Relaxed structures from a DFT study of anatase TiO2 with 1 Y for Ti and 1 F for O in 8 formula units; lowest arrangement found, stress-free

They can include metastable forms, forms that only their symmetry keeps from distorting, and reference structures, such as a clean host or a free molecule. Many lattices were held, and may come from another functional. Learned potentials proposed many of the starting structures, and made any amorphous part.

A crystal, started in the anatase structure (Ti7YO15F), loosely relaxed in PBEsol with the lattice free:
{"group": "Cm", "cell": {"a": 7.65, "b": 7.553, "c": 10.008, "beta": 90.06}, "sites": [["F", "2a", 0.0018, 0.5, 0.723], ["O", "2a", 0.0001, 0.5, 0.2214], ["O", "2a", 0.0006, 0, 0.2289], ["O", "2a", 0.2386, 0.5, 0.0687], ["O", "2a", 0.24, 0.5, 0.4624], ["O", "2a", 0.2624, 0, 0.4623], ["O", "2a", 0.2625, 0, 0.0677], ["O", "2a", 0.4997, 0.5, 0.7736], ["O", "4b", 0.0002, 0.2362, 0.5382], ["O", "4b", 0.0004, 0.2876, 0.9261], ["O", "4b", 0.2502, 0.2499, 0.3035], ["O", "4b", 0.2504, 0.2493, 0.6989], ["Ti", "2a", 0.0004, 0.5, 0.0236], ["Ti", "2a", 0.2547, 0, 0.2623], ["Ti", "2a", 0.2602, 0.5, 0.262], ["Ti", "4b", 0.2489, 0.2501, 0.4991], ["Ti", "4b", 0.4992, 0.2591, 0.7321], ["Y", "2a", 0.0005, 0, 0.9984]]}

A crystal, started in the anatase structure (1 F, 15 O, 7 Ti and 1 Y atoms), relaxed in PBEsol with the lattice free:
24
Lattice="3.7762 3.8162 0.0177 3.7756 -3.8157 0.0166 -0.0438 -0.0006 -10.0228" pbc="T T T"
Y 3.717 -3.798 -9.973
Ti 3.73 0.019 -9.716
O 3.607 -1.798 -9.267
O 3.604 1.834 -9.268
O 3.898 0.019 -7.75
O 0.07 0.018 -7.689
Ti 3.793 -1.921 -7.332
Ti 3.794 1.937 -7.331
O 1.911 -1.874 -6.921
O 1.912 1.911 -6.921
O 3.788 -1.801 -5.331
O 3.788 1.837 -5.33
Ti 1.9 -1.876 -4.965
Ti 1.899 1.92 -4.964
O 1.792 0.019 -4.572
O 5.782 0.019 -4.553
O 1.882 -1.887 -2.963
O 5.655 -1.889 -2.945
F 3.772 0.022 -2.714
Ti 1.812 0.018 -2.609
Ti 5.725 0.019 -2.624
O 3.763 -3.797 -2.2
O 2.151 0.018 -0.692
O 5.357 0.019 -0.663

A crystal, started in the anatase structure (Ti7YO15F), relaxed in r2SCAN+rVV10 with the lattice free:
{"group": "Cm", "cell": {"a": 7.553, "b": 7.64, "c": 10.03, "beta": 90.49}, "sites": [["F", "2a", 0.4987, 0, 0.2747], ["O", "2a", 0.0096, 0, 0.7659], ["O", "2a", 0.0174, 0.5, 0.7742], ["O", "2a", 0.2067, 0.5, 0.0692], ["O", "2a", 0.2354, 0, 0.457], ["O", "2a", 0.2675, 0.5, 0.4571], ["O", "2a", 0.2841, 0, 0.0704], ["O", "2a", 0.4975, 0.5, 0.2215], ["O", "4b", 0.0022, 0.2633, 0.5331], ["O", "4b", 0.2486, 0.2499, 0.2964], ["O", "4b", 0.2545, 0.2474, 0.6913], ["O", "4b", 0.4824, 0.2377, 0.9261], ["Ti", "2a", 0.2392, 0, 0.2616], ["Ti", "2a", 0.2575, 0.5, 0.2646], ["Ti", "2a", 0.4972, 0, 0.9709], ["Ti", "4b", 0.0039, 0.2475, 0.7329], ["Ti", "4b", 0.2518, 0.2487, 0.4962], ["Y", "2a", 0.4957, 0.5, 0.9966]]}

A crystal, started in the anatase structure (Ti7YO15F), relaxed in LDA with the lattice free:
{"group": "Cm", "cell": {"a": 7.489, "b": 7.559, "c": 9.952, "beta": 90.73}, "sites": [["F", "2a", 0.4982, 0, 0.2731], ["O", "2a", 0.0166, 0, 0.7679], ["O", "2a", 0.0259, 0.5, 0.7757], ["O", "2a", 0.2058, 0.5, 0.0688], ["O", "2a", 0.2379, 0, 0.4571], ["O", "2a", 0.267, 0.5, 0.4572], ["O", "2a", 0.2813, 0, 0.0704], ["O", "2a", 0.4964, 0.5, 0.2211], ["O", "4b", 0.0034, 0.2623, 0.5337], ["O", "4b", 0.2478, 0.2499, 0.2962], ["O", "4b", 0.2568, 0.2474, 0.6912], ["O", "4b", 0.4723, 0.2377, 0.9256], ["Ti", "2a", 0.2389, 0, 0.2606], ["Ti", "2a", 0.2566, 0.5, 0.2642], ["Ti", "2a", 0.4958, 0, 0.9708], ["Ti", "4b", 0.0062, 0.2475, 0.7331], ["Ti", "4b", 0.2527, 0.2486, 0.4961], ["Y", "2a", 0.4941, 0.5, 0.9967]]}
